Relaxed structures: R-3 BiI3(01-12) on Cmc21 Si2N2O(110)

2 cells of BiI3(01-12) on 5 of Si2N2O(110), with [2-201] along [1-1-4]; the film is strained by +3.5% and −1.7% in the plane and −0.1% along its normal. The learned potential PET-MAD placed the film on the substrate, for up to three pairs of terminations. DFT then relaxed up to 6 Å on each side of the interface, with the rest of the substrate held and the rest of the film rigid, and the same atoms of each slab alone.

The interface (16 Bi, 48 I, 80 N, 40 O and 80 Si atoms), relaxed in r2SCAN+rVV10:
264
Lattice="-9.6977 5.2174 0 -4.8488 -10.4348 0 0 0 53.76" pbc="T T F"
N -8.97 -8.176 7.135
N -4.121 -8.176 7.135
N -8.97 -2.959 7.135
N -4.121 -2.959 7.135
N -8.97 2.259 7.135
Si -7.467 -7.814 7.551
Si -12.316 -2.596 7.551
Si -7.467 -2.596 7.551
Si -2.618 -2.596 7.551
Si -7.467 2.621 7.551
O -11.732 -6.332 7.662
O -6.883 -6.331 7.662
O -11.732 -1.114 7.662
O -6.883 -1.114 7.662
O -2.034 -1.114 7.662
N -6.517 -8.973 8.293
N -11.366 -3.756 8.293
N -6.517 -3.756 8.293
N -11.366 1.462 8.293
N -6.517 1.462 8.293
Si -4.821 -8.752 8.535
Si -9.67 -3.534 8.535
Si -4.821 -3.534 8.535
Si -9.67 1.683 8.535
Si -4.821 1.683 8.535
Si -12.12 -5.211 8.814
Si -7.272 -5.211 8.814
Si -2.423 -5.211 8.814
Si -7.272 0.007 8.814
Si -2.423 0.007 8.814
N -13.802 -5.028 9.102
N -8.953 -5.028 9.102
N -4.104 -5.028 9.102
N -8.953 0.19 9.102
N -4.104 0.19 9.102
O -9.477 -7.665 9.769
O -4.629 -7.665 9.769
O -9.477 -2.448 9.769
O -4.629 -2.448 9.769
O -9.477 2.77 9.769
Si -9.701 -6.121 10.22
Si -4.852 -6.121 10.22
Si -9.701 -0.904 10.22
Si -4.852 -0.904 10.22
Si -9.701 4.314 10.22
N -11.379 -5.725 10.278
N -6.53 -5.725 10.278
N -11.379 -0.508 10.278
N -6.53 -0.508 10.278
N -1.681 -0.508 10.278
N -8.95 -5.929 11.759
N -4.102 -5.929 11.759
Si -12.126 -5.556 11.822
Si -7.277 -5.556 11.822
N -8.95 -0.711 11.759
N -4.102 -0.711 11.759
Si -12.126 -0.338 11.822
Si -7.277 -0.338 11.822
Si -2.429 -0.338 11.822
N -8.951 4.506 11.759
O -7.019 -9.261 12.353
O -11.867 -4.044 12.353
O -7.019 -4.044 12.353
O -2.17 -4.044 12.353
O -7.019 1.174 12.353
N -11.373 -6.66 12.913
N -6.524 -6.66 12.913
N -11.373 -1.443 12.913
N -6.524 -1.443 12.913
N -1.675 -1.443 12.913
Si -9.699 -6.429 13.229
Si -4.85 -6.429 13.229
Si -9.699 -1.212 13.229
Si -4.85 -1.212 13.229
Si -9.699 4.005 13.229
Si -7.274 -8.107 13.467
Si -12.123 -2.889 13.467
Si -7.274 -2.889 13.467
Si -2.425 -2.889 13.467
Si -7.274 2.328 13.467
N -8.948 -7.876 13.783
N -4.1 -7.876 13.783
N -8.948 -2.659 13.783
N -4.1 -2.659 13.783
N -8.948 2.559 13.783
O -14.292 -5.275 14.344
O -9.443 -5.275 14.344
O -4.594 -5.275 14.344
O -9.443 -0.058 14.344
O -4.594 -0.058 14.344
Si -4.85 -8.98 14.879
N -6.524 -8.594 14.944
Si -9.699 -3.763 14.879
Si -4.85 -3.763 14.879
N -11.373 -3.377 14.944
N -6.524 -3.377 14.944
N -1.675 -3.377 14.944
Si -9.699 1.455 14.879
Si -4.85 1.455 14.879
N -6.524 1.84 14.944
N -13.797 -3.612 16.421
N -8.948 -3.612 16.421
N -4.1 -3.612 16.421
N -8.948 1.605 16.421
N -4.1 1.605 16.421
Si -7.274 -8.444 16.486
Si -12.123 -3.227 16.486
Si -7.274 -3.227 16.486
Si -2.425 -3.227 16.486
Si -7.274 1.991 16.486
O -7.019 -6.931 17.021
O -11.868 -1.714 17.021
O -7.019 -1.714 17.021
O -2.17 -1.714 17.021
O -7.019 3.503 17.021
N -11.373 -4.33 17.582
N -6.524 -4.33 17.582
N -11.373 0.887 17.582
N -6.524 0.887 17.582
N -1.675 0.887 17.582
Si -4.85 -9.317 17.898
Si -9.699 -4.1 17.898
Si -4.85 -4.1 17.898
Si -9.699 1.118 17.898
Si -4.85 1.118 17.898
Si -12.123 -5.777 18.136
Si -7.274 -5.777 18.136
Si -12.123 -0.56 18.136
Si -7.274 -0.56 18.136
Si -2.425 -0.56 18.136
N -13.797 -5.547 18.451
N -8.948 -5.547 18.451
N -4.1 -5.547 18.451
N -8.948 -0.329 18.451
N -4.1 -0.329 18.451
O -4.594 -8.163 19.012
O -9.443 -2.946 19.012
O -4.594 -2.946 19.012
O -9.443 2.272 19.012
O -4.594 2.272 19.012
Si -9.699 -6.654 19.546
Si -4.851 -6.654 19.549
Si -4.859 -1.437 19.539
Si -9.701 3.787 19.534
N -11.367 -6.256 19.611
N -6.525 -6.275 19.616
Si -9.703 -1.432 19.553
N -6.536 -1.076 19.604
N -1.677 -1.059 19.598
N -11.378 -1.045 19.622
N -8.944 -6.511 21.092
N -4.112 -6.492 21.105
N -8.96 -1.252 21.114
N -4.111 -1.281 21.082
Si -7.276 -0.846 21.141
Si -2.446 -0.818 21.116
N -8.942 3.986 21.062
Si -12.112 -6.064 21.152
Si -7.271 -6.117 21.161
Si -12.135 -0.875 21.163
O -7.027 0.694 21.549
O -2.3 0.742 21.504
O -7.063 -4.556 21.613
O -11.91 -4.517 21.622
O -2.189 -4.559 21.669
N -1.681 -1.9 22.238
N -6.538 -7.184 22.31
N -11.389 -1.948 22.293
N -6.529 -1.944 22.272
N -6.514 3.274 22.264
Si -9.671 3.458 22.51
Si -9.684 -7.033 22.561
Si -4.86 -6.99 22.587
Si -9.723 -1.697 22.597
Si -4.847 -1.728 22.567
Si -7.274 -8.71 22.826
Si -7.252 -3.428 22.763
Si -2.409 -3.385 22.768
Si -7.219 1.758 22.8
Si -12.134 -3.434 22.857
N -8.932 1.986 22.983
N -8.931 -3.17 23.127
N -4.1 -3.191 23.126
N -4.116 -8.432 23.151
N -4.099 1.996 23.175
O -9.298 -5.833 23.668
O -4.493 -5.833 23.705
O -4.485 -0.633 23.715
O -9.306 4.527 23.709
Si -9.926 -4.369 23.795
O -9.45 -0.584 23.776
Si -4.96 -9.608 24.061
N -6.565 -9.413 24.148
Si -4.885 -4.333 24.122
Si -9.727 0.981 24.082
N -6.534 -4.003 24.213
Si -4.974 0.874 24.152
N -6.572 1.185 24.211
N -11.322 1.478 24.237
N -11.412 -4.009 24.251
Bi -1.843 -1.976 25.752
Bi -7.857 -4.174 25.966
I -8.979 1.724 26.404
I -3.926 -4.067 26.498
I -6.918 -1.459 26.512
I -4.474 -9.628 26.628
I -4.017 0.821 26.565
I -6.554 -6.517 26.779
I -10.62 -1.728 27.959
I -10.249 -5.956 28.1
I -1.954 -1.933 28.849
Bi -12.088 -3.878 29.027
Bi -5.189 -1.393 29.183
I -6.823 -3.586 29.982
I -7.11 0.81 29.975
I -4.693 -7.053 30.086
I -8.808 -7.258 31.91
I -11.16 -3.87 31.948
I -3.887 -1.262 31.948
I -11.232 0.568 31.91
Bi -3.457 -6.92 32.837
Bi -5.882 0.906 32.837
I -5.575 -4.861 33.742
I -8 2.965 33.742
I -5.339 -9.213 33.778
I -7.763 -1.387 33.778
Bi -7.453 -7.152 34.682
Bi -9.878 0.674 34.682
I -9.449 -4.983 35.571
I -2.176 -2.375 35.571
I -11.804 -1.597 35.609
I -4.531 1.012 35.609
I -6.124 -7.085 37.489
I -13.469 -5.255 37.451
I -6.196 -2.646 37.451
I -8.548 0.741 37.489
Bi -8.118 -4.917 38.378
Bi -10.543 2.909 38.378
I -10 -7.21 39.319
I -2.727 -4.601 39.319
I -10.236 -2.858 39.283
I -2.963 -0.249 39.283
Bi -12.115 -5.149 40.223
Bi -4.841 -2.541 40.223
I -4.413 -8.198 41.111
I -6.768 -4.811 41.15
I -6.837 -0.372 41.111
I -9.192 3.015 41.15
I -8.412 -8.429 42.905
I -10.836 -0.602 42.905
I -10.782 -5.061 43.003
I -3.509 -2.452 43.003
Bi -12.875 -3.007 43.955
Bi -5.601 -0.399 43.955
I -5.198 -6.027 44.764
I -7.623 1.799 44.764
I -4.928 -10.368 44.946
I -7.352 -2.542 44.946
Bi -7.335 -8.109 45.586
Bi -9.76 -0.283 45.586
I -9.082 -6.087 46.574
I -1.808 -3.479 46.574
I -11.419 -2.724 46.668
I -4.146 -0.116 46.668

The strained slab of R-3 BiI3(01-12) alone (16 Bi and 48 I atoms), relaxed in r2SCAN+rVV10:
64
Lattice="-9.6977 5.2174 0 -4.8488 -10.4348 0 0 0 33.6" pbc="T T F"
I -13.897 -4.141 6.665
I -6.623 -1.533 6.665
I -6.536 -5.968 6.757
I -8.961 1.858 6.757
Bi -8.291 -3.95 7.747
Bi -1.018 -1.341 7.747
I -10.704 -1.697 8.374
I -3.431 0.912 8.374
I -10.421 -6.04 8.553
I -3.148 -3.431 8.553
Bi -12.446 -3.847 9.37
Bi -5.172 -1.238 9.37
I -4.839 -7.003 10.33
I -7.263 0.823 10.33
I -7.219 -3.648 10.417
I -9.644 4.178 10.417
I -8.862 -7.266 12.18
I -11.214 -3.879 12.218
I -3.941 -1.27 12.218
I -11.287 0.56 12.18
Bi -3.512 -6.929 13.107
Bi -5.936 0.898 13.107
I -5.394 -9.221 14.048
I -5.63 -4.87 14.012
I -7.818 -1.395 14.048
I -8.054 2.957 14.012
Bi -7.508 -7.161 14.952
Bi -9.932 0.665 14.952
I -9.503 -4.992 15.84
I -2.23 -2.383 15.84
I -11.858 -1.605 15.879
I -4.585 1.004 15.879
I -13.523 -5.263 17.72
I -6.25 -2.655 17.72
I -6.178 -7.093 17.759
I -8.602 0.733 17.759
Bi -8.173 -4.926 18.648
Bi -10.597 2.901 18.648
I -10.055 -7.218 19.589
I -2.781 -4.609 19.589
I -10.291 -2.866 19.553
I -3.018 -0.258 19.553
Bi -12.169 -5.158 20.492
Bi -4.896 -2.549 20.492
I -4.467 -8.206 21.381
I -6.822 -4.819 21.42
I -6.891 -0.38 21.381
I -9.246 3.007 21.42
I -8.466 -8.437 23.175
I -10.891 -0.611 23.175
I -10.836 -5.069 23.273
I -3.563 -2.461 23.273
Bi -12.929 -3.016 24.225
Bi -5.656 -0.407 24.225
I -5.253 -6.035 25.034
I -7.677 1.791 25.034
I -7.406 -2.55 25.215
I -0.133 0.059 25.215
Bi -7.39 -8.117 25.856
Bi -9.814 -0.291 25.856
I -9.136 -6.096 26.844
I -1.863 -3.487 26.844
I -11.473 -2.733 26.938
I -4.2 -0.124 26.938

The interface (16 Bi, 48 I, 80 N, 40 O and 80 Si atoms), relaxed in r2SCAN+rVV10:
264
Lattice="-9.6977 5.2174 0 -4.8488 -10.4348 0 0 0 57.6" pbc="T T F"
N -8.97 -8.176 7.245
N -4.121 -8.176 7.245
N -8.97 -2.959 7.245
N -4.121 -2.959 7.245
N -8.97 2.259 7.245
Si -7.467 -7.814 7.661
Si -12.316 -2.596 7.661
Si -7.467 -2.596 7.661
Si -2.618 -2.596 7.661
Si -7.467 2.621 7.661
O -11.732 -6.332 7.771
O -6.883 -6.331 7.771
O -11.732 -1.114 7.771
O -6.883 -1.114 7.771
O -2.034 -1.114 7.771
N -6.517 -8.973 8.403
N -11.366 -3.756 8.403
N -6.517 -3.756 8.403
N -11.366 1.462 8.403
N -6.517 1.462 8.403
Si -4.821 -8.752 8.644
Si -9.67 -3.534 8.644
Si -4.821 -3.534 8.644
Si -9.67 1.683 8.644
Si -4.821 1.683 8.644
Si -12.12 -5.211 8.924
Si -7.272 -5.211 8.924
Si -2.423 -5.211 8.924
Si -7.272 0.007 8.924
Si -2.423 0.007 8.924
N -13.802 -5.028 9.212
N -8.953 -5.028 9.212
N -4.104 -5.028 9.212
N -8.953 0.19 9.212
N -4.104 0.19 9.212
O -9.477 -7.665 9.879
O -4.629 -7.665 9.879
O -9.477 -2.448 9.879
O -4.629 -2.448 9.879
O -9.477 2.77 9.879
Si -9.701 -6.121 10.329
Si -4.852 -6.121 10.329
Si -9.701 -0.904 10.329
Si -4.852 -0.904 10.329
Si -9.701 4.314 10.329
N -11.379 -5.725 10.388
N -6.53 -5.725 10.388
N -11.379 -0.508 10.388
N -6.53 -0.508 10.388
N -1.681 -0.508 10.388
N -8.95 -5.929 11.868
N -4.102 -5.929 11.868
Si -12.126 -5.556 11.932
Si -7.277 -5.556 11.932
N -8.95 -0.711 11.868
N -4.102 -0.711 11.868
Si -12.126 -0.338 11.932
Si -7.277 -0.338 11.932
Si -2.429 -0.338 11.932
N -8.951 4.506 11.868
O -7.019 -9.261 12.462
O -11.867 -4.044 12.462
O -7.019 -4.044 12.462
O -2.17 -4.044 12.462
O -7.019 1.174 12.462
N -11.373 -6.66 13.023
N -6.524 -6.66 13.023
N -11.373 -1.443 13.023
N -6.524 -1.443 13.023
N -1.675 -1.443 13.023
Si -9.699 -6.429 13.339
Si -4.85 -6.429 13.339
Si -9.699 -1.212 13.339
Si -4.85 -1.212 13.339
Si -9.699 4.005 13.339
Si -7.274 -8.107 13.577
Si -12.123 -2.889 13.577
Si -7.274 -2.889 13.577
Si -2.425 -2.889 13.577
Si -7.274 2.328 13.577
N -8.948 -7.876 13.893
N -4.1 -7.876 13.893
N -8.948 -2.659 13.893
N -4.1 -2.659 13.893
N -8.948 2.559 13.893
O -14.292 -5.275 14.453
O -9.443 -5.275 14.453
O -4.594 -5.275 14.453
O -9.443 -0.058 14.453
O -4.594 -0.058 14.453
Si -4.85 -8.98 14.988
Si -9.699 -3.763 14.988
Si -4.85 -3.763 14.988
Si -9.699 1.455 14.988
Si -4.85 1.455 14.988
N -6.524 -8.594 15.054
N -11.373 -3.377 15.054
N -6.524 -3.377 15.054
N -1.675 -3.377 15.054
N -6.524 1.84 15.054
N -13.797 -3.612 16.53
N -8.948 -3.612 16.53
N -4.1 -3.612 16.53
N -8.948 1.605 16.53
N -4.1 1.605 16.53
Si -7.274 -8.444 16.595
Si -12.123 -3.227 16.595
Si -7.274 -3.227 16.595
Si -2.425 -3.227 16.595
Si -7.274 1.991 16.595
O -7.019 -6.931 17.131
O -11.868 -1.714 17.131
O -7.019 -1.714 17.131
O -2.17 -1.714 17.131
O -7.019 3.503 17.131
N -11.373 -4.33 17.691
N -6.524 -4.33 17.691
N -11.373 0.887 17.691
N -6.524 0.887 17.691
N -1.675 0.887 17.691
Si -4.85 -9.317 18.007
Si -9.699 -4.1 18.007
Si -4.85 -4.1 18.007
Si -9.699 1.118 18.007
Si -4.85 1.118 18.007
Si -12.123 -5.777 18.245
Si -7.274 -5.777 18.245
Si -12.123 -0.56 18.245
Si -7.274 -0.56 18.245
Si -2.425 -0.56 18.245
N -13.797 -5.547 18.561
N -8.948 -5.547 18.561
N -4.1 -5.547 18.561
N -8.948 -0.329 18.561
N -4.1 -0.329 18.561
O -4.594 -8.163 19.122
O -9.443 -2.946 19.122
O -4.594 -2.946 19.122
O -9.443 2.272 19.122
O -4.594 2.272 19.122
Si -9.705 -1.435 19.649
Si -9.703 -6.651 19.651
Si -4.852 -6.653 19.654
N -11.376 -6.271 19.721
N -6.525 -6.273 19.719
Si -4.853 -1.434 19.652
N -11.377 -1.054 19.721
N -6.527 -1.056 19.721
N -1.68 -1.054 19.721
Si -9.703 3.784 19.655
N -8.951 -6.48 21.196
N -4.106 -6.493 21.204
N -8.955 -1.272 21.195
N -4.108 -1.261 21.2
N -8.954 3.953 21.2
Si -12.128 -6.075 21.259
Si -7.269 -6.087 21.262
Si -12.129 -0.865 21.262
Si -7.279 -0.861 21.258
Si -2.425 -0.856 21.264
O -11.904 -4.531 21.716
O -7.067 -4.531 21.703
O -2.213 -4.538 21.721
O -7.08 0.689 21.706
O -2.207 0.681 21.727
N -6.523 -7.17 22.389
N -11.381 -1.956 22.386
N -1.686 -1.954 22.383
N -6.53 -1.947 22.393
N -6.522 3.27 22.383
Si -9.687 -6.995 22.657
Si -4.841 -7.018 22.673
Si -9.702 -1.771 22.657
Si -4.845 -1.773 22.663
Si -9.707 3.485 22.678
Si -7.244 -3.454 22.942
Si -12.121 -3.449 22.947
Si -7.251 1.779 22.938
Si -7.212 -8.68 22.973
Si -2.396 -3.446 22.951
N -4.103 -8.451 23.233
N -8.938 -3.213 23.206
N -4.094 -3.223 23.202
N -8.941 2.022 23.209
N -4.075 1.997 23.191
O -9.304 -5.87 23.816
O -4.448 -5.875 23.818
O -4.456 -0.655 23.823
O -9.314 -0.633 23.793
O -9.349 4.588 23.821
Si -9.884 -4.389 23.921
Si -5.041 -4.401 23.918
Si -9.893 0.85 23.924
Si -5.023 0.835 23.914
Si -4.985 -9.563 24.198
N -11.385 -4.022 24.341
N -6.545 -4.045 24.337
N -6.529 1.193 24.326
N -6.552 -9.206 24.396
N -11.394 1.202 24.357
I -7.203 -1.142 26.405
I -13.442 -4.238 26.522
I -2.835 -1.229 28.049
I -9.918 -3.95 28.208
Bi -5.592 -9.558 28.849
Bi -7.984 -1.696 29.011
I -5.98 -3.644 29.862
I -3.921 -7.16 29.997
I -8.663 4.148 30.001
I -6.306 0.737 30.103
Bi -4.095 -1.231 30.918
Bi -11.374 -3.87 30.955
I -9.509 -6.164 31.779
I -2.216 -3.531 31.777
I -2.261 0.951 31.778
I -9.652 -1.752 31.98
I -5.451 -5.875 33.665
I -12.796 -4.045 33.703
I -5.523 -1.436 33.703
I -7.875 1.951 33.665
Bi -10.802 -6.213 34.593
Bi -3.528 -3.604 34.593
I -8.684 -8.272 35.498
I -8.92 -3.92 35.534
I -1.646 -1.312 35.534
I -11.108 -0.446 35.498
Bi -6.805 -5.981 36.437
Bi -9.23 1.846 36.437
I -4.81 -8.15 37.326
I -7.234 -0.323 37.326
I -12.152 -6.319 37.365
I -4.879 -3.71 37.365
I -8.135 -6.048 39.244
I -10.487 -2.661 39.206
I -3.214 -0.052 39.206
I -10.559 1.778 39.244
Bi -6.14 -8.216 40.133
Bi -8.565 -0.39 40.133
I -13.72 -5.058 41.039
I -6.447 -2.449 41.039
I -4.258 -5.923 41.075
I -6.683 1.903 41.075
Bi -11.842 -2.766 41.978
Bi -4.569 -0.158 41.978
I -7.491 -8.322 42.905
I -9.846 -4.935 42.867
I -2.573 -2.327 42.867
I -9.915 -0.496 42.905
I -5.824 -4.673 44.697
I -8.248 3.153 44.697
I -13.167 -2.859 44.794
I -5.894 -0.25 44.794
Bi -11.285 -5.147 45.617
Bi -4.012 -2.539 45.617
I -9.06 -7.109 46.54
I -11.484 0.717 46.54
I -9.292 -2.735 46.665
I -2.019 -0.126 46.665
Bi -7.408 -4.705 47.683
Bi -9.832 3.121 47.683
I -12.569 -5.148 48.428
I -5.296 -2.539 48.428
I -8.405 -4.93 50.338
I -1.132 -2.321 50.338

The strained slab of R-3 BiI3(01-12) alone (16 Bi and 48 I atoms), relaxed in r2SCAN+rVV10:
64
Lattice="-9.6977 5.2174 0 -4.8488 -10.4348 0 0 0 38.4" pbc="T T F"
I -4.54 -9.356 7.153
I -6.959 -1.534 7.154
I -10.056 -3.895 9.06
I -2.784 -1.286 9.06
Bi -5.534 -9.565 9.798
Bi -7.957 -1.74 9.798
I -6.075 -3.693 10.813
I -8.5 4.134 10.81
I -3.881 -7.151 10.92
I -6.305 0.675 10.921
Bi -11.352 -3.877 11.864
Bi -4.079 -1.268 11.864
I -9.488 -6.182 12.685
I -2.214 -3.573 12.685
I -9.548 -1.741 12.778
I -2.275 0.868 12.778
I -5.446 -5.926 14.578
I -12.791 -4.097 14.616
I -5.518 -1.488 14.616
I -7.871 1.9 14.578
Bi -10.797 -6.264 15.505
Bi -3.523 -3.656 15.505
I -8.679 -8.324 16.41
I -8.915 -3.972 16.446
I -1.641 -1.363 16.446
I -11.103 -0.497 16.41
Bi -6.801 -6.032 17.35
Bi -9.225 1.794 17.35
I -4.805 -8.201 18.238
I -7.229 -0.375 18.238
I -12.148 -6.371 18.277
I -4.874 -3.762 18.277
I -10.483 -2.712 20.119
I -3.209 -0.104 20.119
I -8.13 -6.1 20.157
I -10.555 1.726 20.157
Bi -6.135 -8.268 21.046
Bi -8.56 -0.442 21.046
I -4.254 -5.975 21.987
I -13.715 -5.109 21.951
I -6.442 -2.501 21.951
I -6.678 1.851 21.987
Bi -11.837 -2.818 22.891
Bi -4.564 -0.209 22.891
I -7.486 -8.374 23.818
I -9.841 -4.987 23.779
I -2.568 -2.378 23.779
I -9.911 -0.548 23.818
I -5.819 -4.724 25.609
I -8.243 3.102 25.609
I -13.162 -2.911 25.707
I -5.889 -0.302 25.707
Bi -11.28 -5.199 26.53
Bi -4.007 -2.591 26.53
I -9.055 -7.161 27.452
I -11.479 0.665 27.452
I -9.287 -2.787 27.577
I -2.014 -0.178 27.577
Bi -7.403 -4.757 28.595
Bi -9.827 3.069 28.595
I -12.564 -5.199 29.34
I -5.291 -2.591 29.34
I -8.4 -4.982 31.251
I -1.127 -2.373 31.251
